Relaxed structures from a DFT study of these cases:
- W on Ga's site with added F near the interface of amorphous Al2O3 on amorphous InGaZnO4
- W on Ga's site near the interface of amorphous Al2O3 on amorphous InGaZnO4

They can include metastable forms and reference structures, such as a clean host or a free molecule. Learned potentials proposed many of the starting structures, and made any amorphous part.

A periodic cell (Al52FGa19In20O158WZn20, charge +1, net moment 1 μB), relaxed in r2SCAN:
271
Lattice="11 0 0 0 11 0 0 0 25.6374" pbc="T T T"
O 7.57 9.441 0.233
O 0.282 9.893 0.21
Ga 8.274 3.65 0.34
In 2.541 3.884 0.5
Zn 6.903 0.218 0.57
Zn 3.539 0.523 0.652
O 5.674 7.177 0.684
O 8.959 5.243 1.049
Ga 5.683 5.264 1.016
In 9.431 9.024 0.99
In 10.923 6.088 1.055
In 3.527 7.426 1.116
O 1.367 7.687 1.123
O 5.905 3.115 1.196
O 3.84 5.307 1.317
O 0.401 0.945 1.733
O 3.11 2.14 1.685
O 9.041 2.585 1.684
Zn 10.955 2.884 1.714
O 3.313 9.872 1.674
Zn 1.449 9.605 1.8
O 0.928 4.509 2.137
O 5.879 0.174 2.322
O 9.723 7.454 2.446
O 8.906 10.406 2.542
Ga 5.771 2.007 2.599
O 6.404 5.479 2.769
Zn 8.479 5.724 2.914
Ga 10.435 0.254 3.105
O 4.207 7.673 3.113
Ga 2.87 2.015 3.486
O 0.5 9.704 3.527
Zn 8.794 2.772 3.588
In 4.168 9.835 3.561
O 1.21 6.739 3.835
O 4.626 2.625 3.922
Zn 5 4.592 3.872
Ga 1.411 4.875 3.933
Ga 10.816 7.922 3.855
In 7.362 10.689 3.934
O 7.088 1.861 3.975
In 6.018 7.207 4.105
O 1.513 2.981 4.181
O 9.345 4.481 4.23
O 2.933 0.456 4.52
O 10.08 1.417 4.472
O 3.263 5.099 4.566
Zn 3.008 7.08 4.591
O 5.922 9.316 4.568
O 7.914 6.873 4.831
Zn 1.58 10.093 5.153
O 3.079 8.88 5.296
O 6.287 4.355 5.392
Ga 6.071 2.537 5.583
O 10.475 8.089 5.622
Zn 0.316 2.914 5.687
O 8.28 10.215 5.784
O 0.967 4.907 5.921
In 8.292 4.974 5.935
O 5.025 6.806 6
In 9.484 0.82 6.437
In 8.511 8.18 6.423
Zn 3.203 1.043 6.55
In 2.938 4.157 6.474
Zn 0.124 6.472 6.538
O 7.418 1.72 6.56
O 4.488 2.504 6.626
O 0.227 10.523 6.588
In 4.678 8.672 6.764
O 1.775 2.469 7.084
O 9.947 2.82 7.073
O 4.9 10.745 7.114
O 9.326 6.336 7.305
Zn 5.691 5.527 7.361
O 1.403 7.821 7.538
F 2.433 10.368 7.457
O 6.866 8.701 7.68
In 6.925 10.9 7.675
O 7.385 4.533 7.818
W 0.649 9.354 7.96
O 4.104 4.584 8.144
O 8.786 0.438 8.459
In 8.12 2.654 8.524
Ga 4.566 2.769 8.628
O 10.02 8.83 8.565
In 0.381 3.093 8.724
O 6.164 1.914 8.874
O 4.085 8.736 8.902
Zn 8.557 5.603 8.991
Ga 4.388 10.567 8.964
O 3.528 1.171 9.141
O 5.831 6.338 9.221
O 0.164 1.192 9.536
O 9.534 3.952 9.595
O 1.349 9.733 9.599
In 6.367 8.259 9.741
O 6.061 10.398 9.838
Zn 1.895 0.624 10.043
O 1.731 3.996 10.003
Zn 2.457 8.1 10.004
Ga 4.648 5.358 10.219
O 8.295 7.092 10.267
Ga 9.957 7.908 10.303
O 4.546 3.503 10.444
In 9.591 0.3 10.524
O 0.544 7.079 10.489
Zn 6.248 1.329 10.708
O 8.126 1.785 10.682
O 3.24 6.519 10.74
Ga 2.885 3.122 11.23
O 9.721 9.403 11.37
In 9.277 3.176 11.639
In 1.224 5.436 11.628
O 2.295 1.464 11.706
O 3.322 9.292 11.755
O 5.464 5.908 11.982
Zn 7.479 6.351 12.027
O 5.883 8.507 12.042
Ga 4.297 7.441 12.057
O 5.24 1.182 12.286
O 0.086 3.689 12.29
Zn 4.957 10.305 12.401
O 8.173 4.667 12.484
O 10.174 1.026 12.557
O 2.82 4.338 12.582
Ga 0.98 1.281 12.963
Ga 9.812 8.967 13.188
O 8.312 7.793 13.266
Ga 2.285 9.092 13.311
Zn 4.411 4.86 13.426
O 3.255 7.35 13.524
O 0.547 8.294 13.468
Ga 5.979 1.997 13.726
O 0.518 5.667 13.662
O 7.83 2.184 13.791
O 1.573 10.765 13.841
Ga 6.719 8.487 13.85
O 5.91 3.813 14.002
Al 0.102 4.019 14.107
Al 7.772 4.066 14.092
O 6.253 10.229 14.101
O 0.888 2.429 14.351
Al 0.633 7.008 14.711
O 9.527 9.988 14.668
In 9.35 1.101 14.782
O 9.454 3.806 14.86
O 7.47 5.591 15.065
O 3.144 9.254 15.081
O 5.73 7.621 15.245
O 4.143 5.703 15.337
Al 3.659 7.523 15.338
O 5.338 1.461 15.409
Al 1.97 10.47 15.584
O 10.219 7.283 15.703
Al 6.204 10.946 15.715
O 3.083 3.398 15.797
Al 5.832 5.714 15.847
O 1.994 6.788 15.761
O 0.702 4.271 16.024
Al 1.419 2.516 16.077
Al 2.481 5.053 16.07
Al 8.645 6.522 16.069
O 7.848 0.328 16.241
Al 9.84 9.027 16.198
O 2.274 1.002 16.297
O 8.161 8.277 16.341
O 0.532 9.688 16.339
Al 4.604 2.776 16.415
O 10.538 1.879 16.505
Al 9.806 3.576 16.677
O 5.745 4.119 16.779
O 5.539 9.759 16.82
Al 6.511 8.228 16.956
O 8.934 5.159 17.204
O 8.075 2.829 17.25
O 3.965 7.673 17.301
O 6.654 6.402 17.385
Al 7.277 4.344 17.63
O 2.769 10.193 17.727
Al 7.899 1.172 17.786
O 2.533 5.207 17.847
O 4.3 1.964 17.935
Al 4.205 9.314 17.869
O 1.552 2.588 18.045
Al 1.039 9.608 18.041
Al 2.655 1.068 18.138
Al 2.726 6.877 18.327
O 10.152 9.111 18.42
O 10.337 3.528 18.488
O 1.373 7.973 18.55
Al 10.887 1.792 18.617
Al 1.167 4.307 18.641
O 6.482 0.548 18.65
O 6.746 8.506 18.731
O 0.865 0.204 18.812
O 9.32 0.827 18.762
O 0.135 5.762 18.865
Al 9.468 5.065 19.188
Al 7.208 6.793 19.165
Al 10.703 7.451 19.235
O 7.469 4.764 19.338
O 8.953 6.858 19.314
Al 5.12 1.535 19.473
Al 9.48 10.294 19.614
O 4.559 9.351 19.652
Al 6.384 9.981 19.796
O 3.337 0.914 19.891
O 3.447 6.745 19.944
O 1.874 4.241 20.345
O 0.446 1.909 20.425
O 5.949 6.398 20.367
O 5.992 2.817 20.454
O 8.004 10.169 20.5
Al 0.977 0.192 20.691
Al 6.159 4.631 20.793
Al 4.84 7.77 20.751
O 2.086 9.758 20.838
O 5.571 0.367 20.882
O 9.774 4.718 20.912
Al 3.759 10.497 20.933
O 0.114 7.487 20.969
O 10.462 10.324 21.04
Al 2.948 5.473 21.059
Al 1.287 2.988 21.466
O 6.197 8.789 21.474
O 4.376 4.578 21.651
Al 6.601 1.671 21.813
Al 0.048 5.788 21.78
Al 1.675 8.166 21.751
O 3.608 8.201 22.028
O 1.806 6.264 22.15
Al 7.599 9.616 22.128
O 8.275 2.332 22.227
O 7.202 4.842 22.3
Al 8.899 4.186 22.374
O 0.992 0.465 22.507
O 2.681 2.459 22.502
O 0.382 3.93 22.62
O 3.858 10.923 22.747
Al 10.619 10.223 22.841
Al 4.135 3.366 22.926
O 6.995 0.097 23.007
O 9.063 9.062 22.978
O 5.61 2.399 23.126
O 9.775 5.922 23.06
Al 2.459 0.848 23.29
O 0.788 8.853 23.254
Al 6.585 5.721 23.713
O 5.032 6.413 23.656
Al 9.263 7.439 23.73
Al 4.146 7.88 23.654
Al 5.346 10.801 23.708
Al 8.715 1.706 23.842
O 10.007 0.516 24.17
O 9.304 3.511 24.212
O 7.581 7.128 24.217
O 5.363 9.105 24.246
Al 0.089 3.898 24.322
O 4.046 3.43 24.704
O 2.841 8.04 24.798
O 2.136 0.539 24.953
Al 5.71 2.62 25.017
Al 1.057 8.376 24.983
O 6.655 4.544 25.09
O 1.019 5.126 25.149
O 5.187 0.779 25.204
O 7.513 1.911 25.16
O 10.284 7.633 25.173
Al 6.539 8.187 25.208
O 0.568 2.574 25.389
Al 0.431 0.737 25.499

A periodic cell (Al52FGa19In20O158WZn20, charge +2), relaxed in r2SCAN:
271
Lattice="11 0 0 0 11 0 0 0 25.6374" pbc="T T T"
O 0.274 9.893 0.222
Ga 8.276 3.648 0.333
O 7.559 9.434 0.253
In 2.541 3.88 0.493
Zn 6.89 0.213 0.551
Zn 3.532 0.525 0.638
O 5.674 7.181 0.702
Ga 5.682 5.266 1.01
In 10.921 6.088 1.048
In 9.426 9.023 0.981
O 8.962 5.237 1.059
In 3.526 7.415 1.11
O 1.367 7.687 1.131
O 5.903 3.116 1.198
O 3.84 5.299 1.331
O 0.402 0.95 1.736
O 3.108 2.137 1.683
O 9.035 2.582 1.688
Zn 10.948 2.887 1.701
O 3.313 9.885 1.682
Zn 1.453 9.608 1.794
O 0.916 4.509 2.148
O 5.883 0.169 2.328
O 9.72 7.457 2.443
Ga 5.777 2.003 2.594
O 8.917 10.392 2.558
O 6.402 5.482 2.771
Zn 8.477 5.72 2.912
Ga 10.442 0.254 3.104
O 4.205 7.671 3.111
Ga 2.875 2.01 3.481
O 0.511 9.707 3.529
Zn 8.794 2.773 3.585
In 4.175 9.831 3.553
O 1.21 6.743 3.846
Ga 10.818 7.928 3.844
O 4.632 2.619 3.917
Zn 4.995 4.584 3.855
Ga 1.415 4.878 3.931
In 7.367 10.688 3.926
O 7.091 1.853 3.974
In 6.009 7.201 4.095
O 1.539 2.985 4.2
O 9.327 4.481 4.239
O 2.946 0.451 4.512
O 10.082 1.418 4.47
O 5.933 9.311 4.547
O 3.268 5.104 4.564
Zn 3.008 7.083 4.591
O 7.899 6.878 4.831
Zn 1.592 10.094 5.15
O 3.094 8.883 5.289
O 6.28 4.353 5.383
Ga 6.07 2.536 5.578
O 10.456 8.087 5.606
Zn 0.312 2.914 5.683
O 8.277 10.217 5.774
O 0.963 4.907 5.914
In 8.275 4.979 5.936
O 5.029 6.811 5.996
In 9.486 0.819 6.433
In 8.509 8.182 6.42
In 2.931 4.141 6.454
Zn 0.118 6.474 6.519
Zn 3.2 1.04 6.561
O 7.418 1.722 6.555
O 4.487 2.491 6.612
O 0.227 10.521 6.571
In 4.681 8.669 6.766
O 1.77 2.465 7.079
O 9.946 2.817 7.067
O 4.91 10.737 7.1
O 9.32 6.334 7.294
Zn 5.679 5.527 7.366
F 2.437 10.362 7.429
O 1.393 7.827 7.506
O 6.872 8.694 7.672
In 6.928 10.899 7.672
O 7.38 4.537 7.814
W 0.647 9.357 7.95
O 4.095 4.577 8.109
O 8.788 0.434 8.443
In 8.116 2.654 8.522
Ga 4.565 2.777 8.619
O 10.021 8.832 8.554
In 0.375 3.081 8.724
O 6.16 1.917 8.867
O 4.093 8.742 8.894
Zn 8.564 5.597 8.992
Ga 4.4 10.57 8.955
O 3.529 1.165 9.116
O 5.819 6.34 9.216
O 0.177 1.156 9.482
O 9.53 3.94 9.589
O 1.365 9.727 9.584
In 6.366 8.257 9.744
O 6.082 10.396 9.807
Zn 1.903 0.616 10.043
O 1.722 3.999 9.987
Zn 2.464 8.114 10.02
Ga 4.66 5.369 10.252
O 8.292 7.095 10.253
Ga 9.954 7.912 10.301
O 4.537 3.514 10.424
In 9.605 0.303 10.509
O 0.537 7.078 10.472
Zn 6.254 1.322 10.701
O 8.13 1.779 10.657
O 3.245 6.532 10.739
Ga 2.877 3.134 11.218
O 9.717 9.41 11.358
In 1.212 5.444 11.625
O 2.291 1.476 11.691
In 9.268 3.155 11.658
O 3.317 9.305 11.749
O 5.467 5.916 11.987
Zn 7.486 6.362 12.038
O 5.883 8.517 12.023
Ga 4.299 7.451 12.062
O 5.242 1.185 12.271
O 0.081 3.701 12.281
Zn 4.944 10.312 12.425
O 10.181 1.041 12.516
O 8.171 4.67 12.469
O 2.821 4.355 12.561
Ga 0.98 1.288 12.957
O 8.309 7.811 13.25
Ga 9.811 8.985 13.184
Ga 2.278 9.099 13.309
Zn 4.398 4.864 13.444
O 3.249 7.36 13.519
O 0.54 8.301 13.456
Ga 5.981 2.003 13.714
O 0.511 5.677 13.654
O 7.836 2.191 13.759
O 1.569 10.774 13.832
Ga 6.721 8.498 13.853
O 5.91 3.818 13.986
Al 0.096 4.03 14.104
Al 7.767 4.08 14.084
O 6.239 10.237 14.095
O 0.878 2.436 14.342
Al 0.623 7.018 14.707
O 9.524 10.008 14.66
In 9.339 1.118 14.794
O 9.445 3.809 14.852
O 7.465 5.608 15.049
O 3.143 9.266 15.071
O 5.724 7.634 15.237
O 4.14 5.714 15.332
Al 3.653 7.535 15.337
O 5.334 1.474 15.395
Al 1.969 10.481 15.58
O 10.208 7.296 15.696
Al 6.191 10.957 15.712
O 3.079 3.412 15.785
Al 5.831 5.731 15.844
O 1.988 6.798 15.753
O 0.694 4.28 16.012
Al 1.414 2.527 16.07
Al 2.473 5.065 16.067
Al 8.634 6.536 16.069
O 7.836 0.341 16.235
Al 9.836 9.04 16.196
O 2.273 1.016 16.288
O 8.152 8.296 16.326
O 0.53 9.697 16.329
Al 4.6 2.789 16.406
O 10.534 1.889 16.498
Al 9.802 3.587 16.674
O 5.745 4.132 16.767
O 5.532 9.77 16.817
Al 6.507 8.244 16.954
O 8.071 2.836 17.245
O 8.928 5.167 17.196
O 3.959 7.683 17.297
O 6.657 6.418 17.375
Al 7.273 4.349 17.627
O 2.765 10.204 17.717
Al 7.893 1.18 17.784
O 2.527 5.216 17.842
O 4.299 1.976 17.927
Al 4.199 9.323 17.869
O 1.547 2.597 18.038
Al 1.035 9.618 18.032
Al 2.653 1.08 18.13
Al 2.721 6.886 18.326
O 10.146 9.119 18.406
O 10.333 3.537 18.484
O 1.37 7.985 18.548
O 6.477 0.558 18.649
Al 10.884 1.8 18.615
Al 1.165 4.314 18.643
O 6.741 8.517 18.73
O 0.861 0.211 18.808
O 9.316 0.834 18.757
O 0.134 5.77 18.866
Al 9.465 5.075 19.183
Al 7.205 6.803 19.162
Al 10.7 7.46 19.23
O 7.463 4.775 19.333
O 8.95 6.868 19.306
Al 5.117 1.548 19.468
Al 9.475 10.299 19.607
O 4.555 9.361 19.651
Al 6.38 9.993 19.793
O 3.337 0.926 19.884
O 3.443 6.752 19.943
O 1.873 4.245 20.346
O 0.442 1.914 20.422
O 5.947 6.41 20.368
O 5.987 2.829 20.454
O 8.001 10.175 20.497
Al 0.971 0.197 20.686
Al 4.835 7.78 20.748
Al 6.158 4.643 20.791
O 2.087 9.767 20.843
O 5.569 0.379 20.884
O 9.768 4.731 20.908
Al 3.757 10.512 20.926
O 0.109 7.498 20.967
O 10.458 10.324 21.034
Al 2.944 5.48 21.059
Al 1.282 2.992 21.464
O 6.189 8.8 21.481
O 4.374 4.592 21.661
Al 1.674 8.171 21.747
Al 6.598 1.683 21.807
Al 0.042 5.798 21.771
O 3.603 8.194 22.031
O 1.797 6.267 22.15
Al 7.598 9.623 22.124
O 8.274 2.34 22.229
O 7.202 4.847 22.302
Al 8.902 4.188 22.37
O 0.981 0.471 22.506
O 2.675 2.464 22.506
O 0.364 3.923 22.618
O 3.853 10.927 22.745
Al 10.616 10.224 22.834
Al 4.132 3.37 22.924
O 7.001 0.105 23.012
O 9.06 9.066 22.981
O 5.608 2.402 23.128
O 9.777 5.923 23.064
Al 2.451 0.848 23.285
O 0.786 8.857 23.256
Al 6.587 5.724 23.714
O 5.037 6.424 23.692
Al 9.263 7.441 23.727
Al 4.144 7.888 23.655
Al 5.344 10.806 23.699
Al 8.705 1.7 23.838
O 10.002 0.515 24.179
O 9.3 3.509 24.224
O 7.585 7.128 24.228
Al 0.085 3.898 24.319
O 5.36 9.114 24.254
O 4.046 3.434 24.706
O 2.841 8.046 24.806
O 2.127 0.533 24.95
Al 5.708 2.622 25.015
Al 1.055 8.38 24.981
O 6.657 4.547 25.097
O 5.183 0.78 25.204
O 7.508 1.91 25.165
O 1.02 5.122 25.154
O 10.283 7.634 25.176
Al 6.531 8.183 25.207
O 0.572 2.577 25.393
Al 0.424 0.738 25.494

A periodic cell (Al52FGa19In20O158WZn20, charge +2), relaxed in r2SCAN:
271
Lattice="11 0 0 0 11 0 0 0 25.6374" pbc="T T T"
Ga 8.298 3.749 0.314
O 7.605 9.448 0.263
O 0.295 9.911 0.272
Zn 6.982 0.26 0.447
Zn 3.614 0.533 0.535
In 2.593 3.919 0.475
O 5.697 7.224 0.79
Ga 5.7 5.293 1.071
O 8.938 5.324 1.139
In 10.923 6.107 1.111
In 9.438 9.031 1.118
O 5.912 3.24 1.174
In 3.512 7.449 1.155
O 1.356 7.699 1.185
O 3.846 5.347 1.372
O 3.418 9.765 1.396
O 3.148 2.154 1.567
O 9.088 2.636 1.599
Zn 10.993 2.851 1.653
O 0.516 0.946 1.78
Zn 1.563 9.651 1.808
O 5.86 0.326 2.055
O 0.902 4.462 2.199
Ga 5.903 2.071 2.53
O 9.789 7.45 2.637
O 8.979 10.443 2.619
O 6.355 5.51 2.907
Zn 8.489 5.767 3.012
Ga 10.533 0.235 3.144
In 4.655 9.919 3.066
Ga 2.914 1.833 3.33
O 4.118 7.828 3.263
Zn 8.854 2.784 3.497
O 0.62 9.665 3.567
O 7.172 1.943 3.864
O 4.635 2.512 3.863
Zn 4.995 4.54 3.94
Ga 1.451 4.796 3.918
O 1.359 6.694 3.936
O 3.193 0.124 4.008
Ga 0.001 7.901 3.967
In 6.034 7.316 4.133
O 6.323 9.358 4.141
O 1.697 2.754 4.293
O 9.168 4.462 4.336
In 7.711 10.893 4.335
O 10.022 1.369 4.475
O 3.239 4.945 4.605
Zn 3.144 6.98 4.787
O 7.843 6.82 5.034
Zn 1.919 10.163 4.972
Ga 5.631 2.139 5.493
Zn 10.99 2.698 5.559
O 6.026 3.993 5.612
O 0.728 4.568 5.697
O 10.766 7.934 5.836
O 8.952 10.021 5.779
O 4.88 6.817 5.864
O 6.596 0.703 6.001
In 8.037 4.876 5.993
O 2.472 8.462 6.116
In 2.684 3.586 6.183
Zn 10.891 5.978 6.535
O 4.061 1.924 6.603
In 8.586 8.142 6.563
O 0.989 10.509 6.641
In 10.014 0.331 7.045
O 1.377 2.237 7.134
O 9.683 2.471 7.101
Zn 2.608 0.604 7.276
Zn 5.432 4.915 7.253
O 9.196 6.232 7.354
W 1.136 8.519 7.363
In 4.854 7.922 7.608
O 4.367 9.996 7.666
In 6.387 10.792 7.827
O 3.669 4.166 7.921
O 7.345 4.354 7.908
O 1.119 6.829 7.883
O 6.929 8.63 7.873
F 10.318 9.028 8.099
O 8.39 0.268 8.397
In 8.073 2.474 8.545
Ga 4.256 2.459 8.56
O 6.004 1.85 8.667
O 5.137 6.128 8.678
In 0.251 2.92 8.775
O 1.861 9.177 8.897
Zn 8.612 5.477 9.074
O 3.196 0.823 9.179
O 10.933 0.863 9.203
Ga 4.039 10.116 9.615
O 9.502 3.777 9.651
Ga 3.9 5.315 9.795
O 4.551 8.303 9.758
O 1.601 3.93 9.991
In 6.731 8.511 10.102
O 5.854 10.532 10.053
Zn 1.48 0.169 10.223
O 4.338 3.418 10.238
O 7.793 6.641 10.388
In 9.415 10.928 10.361
Zn 1.055 8.099 10.543
Zn 6.115 1.415 10.633
O 8.053 1.62 10.624
O 2.56 6.617 10.62
O 10.647 6.81 10.908
O 8.567 9.158 10.879
Ga 2.817 3.023 11.188
O 0.288 9.843 11.161
O 4.879 5.805 11.496
Ga 4.113 7.585 11.536
O 2.076 1.431 11.564
In 1.003 5.289 11.572
Zn 6.709 5.516 11.591
Ga 9.075 7.465 11.593
O 3.371 9.699 11.596
In 9.122 2.956 11.714
O 5.845 8.413 12.101
O 5.169 1.291 12.268
O 10.966 3.457 12.367
O 8.157 4.656 12.383
Zn 5.194 10.348 12.41
O 10.154 0.852 12.537
O 2.657 4.207 12.559
Ga 0.873 1.596 12.881
Ga 10.828 10.019 13.041
Ga 2.514 9.244 13.227
Zn 4.21 4.976 13.313
O 3.46 7.562 13.286
O 8.367 7.586 13.27
O 0.791 8.389 13.338
O 0.391 5.653 13.561
Ga 5.932 2.14 13.658
O 7.82 2.261 13.712
Ga 6.804 8.397 13.741
O 5.88 3.976 13.751
O 1.433 10.845 13.794
Al 7.754 4.158 14.047
O 6.366 10.199 14.054
Al 0.046 4.053 14.182
O 0.806 2.449 14.431
Al 0.653 7.064 14.502
O 9.617 10.103 14.455
In 9.297 1.185 14.862
O 9.396 3.84 14.872
O 7.453 5.619 15.045
O 3.187 9.377 15.002
O 4.152 5.763 15.193
Al 3.717 7.602 15.18
O 5.761 7.667 15.216
O 5.367 1.543 15.34
O 2.037 6.842 15.516
O 10.267 7.306 15.536
Al 1.956 10.507 15.609
Al 6.213 10.986 15.63
O 3.075 3.472 15.764
Al 5.818 5.806 15.804
Al 8.704 6.556 15.945
Al 9.854 9.035 15.855
O 0.692 4.354 15.98
Al 2.474 5.143 16.001
Al 1.419 2.596 16.109
O 7.843 0.386 16.222
O 8.214 8.318 16.237
O 2.257 1.068 16.264
O 0.474 9.725 16.303
Al 4.59 2.83 16.388
O 10.502 1.955 16.546
Al 9.752 3.635 16.714
O 5.734 4.186 16.694
O 5.549 9.818 16.76
Al 6.559 8.295 16.898
O 8.041 2.903 17.246
O 8.938 5.246 17.161
O 3.943 7.725 17.211
O 6.641 6.459 17.364
Al 7.257 4.455 17.587
O 2.732 10.216 17.626
Al 7.892 1.234 17.787
O 2.502 5.304 17.773
Al 4.197 9.362 17.799
O 4.293 2.008 17.896
O 1.549 2.668 18.022
Al 0.967 9.644 18.035
Al 2.633 1.106 18.116
Al 2.749 6.951 18.301
O 10.324 3.602 18.493
O 1.385 8.013 18.511
O 6.474 0.601 18.623
Al 10.88 1.859 18.62
Al 1.169 4.391 18.632
O 10.219 9.174 18.581
O 6.777 8.584 18.676
O 0.891 0.278 18.785
O 9.313 0.892 18.77
O 0.133 5.825 18.891
Al 7.217 6.871 19.138
Al 9.464 5.136 19.211
O 7.474 4.828 19.308
O 8.954 6.916 19.332
Al 10.711 7.522 19.267
Al 5.12 1.593 19.445
O 4.553 9.399 19.598
Al 9.475 10.365 19.648
O 3.339 0.956 19.847
Al 6.381 10.041 19.763
O 3.462 6.798 19.913
O 1.905 4.294 20.318
O 5.962 6.47 20.344
O 0.463 1.974 20.413
O 6.001 2.877 20.423
O 7.987 10.229 20.495
Al 0.974 0.25 20.689
Al 4.837 7.826 20.733
Al 6.172 4.698 20.768
O 2.083 9.808 20.837
O 5.567 0.428 20.854
O 9.786 4.777 20.932
Al 3.761 10.549 20.894
Al 2.956 5.54 21.041
O 0.125 7.547 20.999
O 10.443 10.429 21.076
Al 1.314 3.049 21.451
O 6.179 8.854 21.458
O 4.393 4.66 21.629
Al 6.613 1.729 21.791
Al 0.055 5.852 21.801
Al 1.677 8.221 21.773
O 3.612 8.223 22.032
O 1.819 6.31 22.149
Al 7.603 9.655 22.114
O 8.294 2.392 22.23
O 7.211 4.914 22.287
Al 8.899 4.249 22.379
O 1.001 0.531 22.503
O 2.715 2.509 22.48
O 0.429 3.989 22.628
O 3.864 10.952 22.707
Al 4.159 3.441 22.894
Al 10.623 10.28 22.856
O 6.993 0.137 22.984
O 9.061 9.107 22.983
O 5.65 2.511 23.086
O 9.79 5.986 23.089
Al 2.48 0.893 23.263
O 0.779 8.904 23.288
Al 6.598 5.778 23.71
O 5.037 6.448 23.723
Al 4.124 7.896 23.671
Al 5.349 10.804 23.66
Al 8.748 1.766 23.838
Al 9.264 7.5 23.768
O 10.02 0.553 24.19
O 9.335 3.573 24.219
O 7.579 7.179 24.237
Al 0.125 3.917 24.323
O 5.347 9.129 24.277
O 4.08 3.515 24.674
O 2.801 7.981 24.802
O 2.148 0.536 24.916
Al 5.738 2.684 24.967
Al 1.043 8.401 25.019
O 5.213 0.856 25.091
O 7.528 1.979 25.136
O 6.708 4.622 25.095
O 1.017 5.129 25.219
O 10.264 7.667 25.245
Al 6.533 8.215 25.246
O 0.598 2.571 25.372
Al 0.467 0.732 25.498
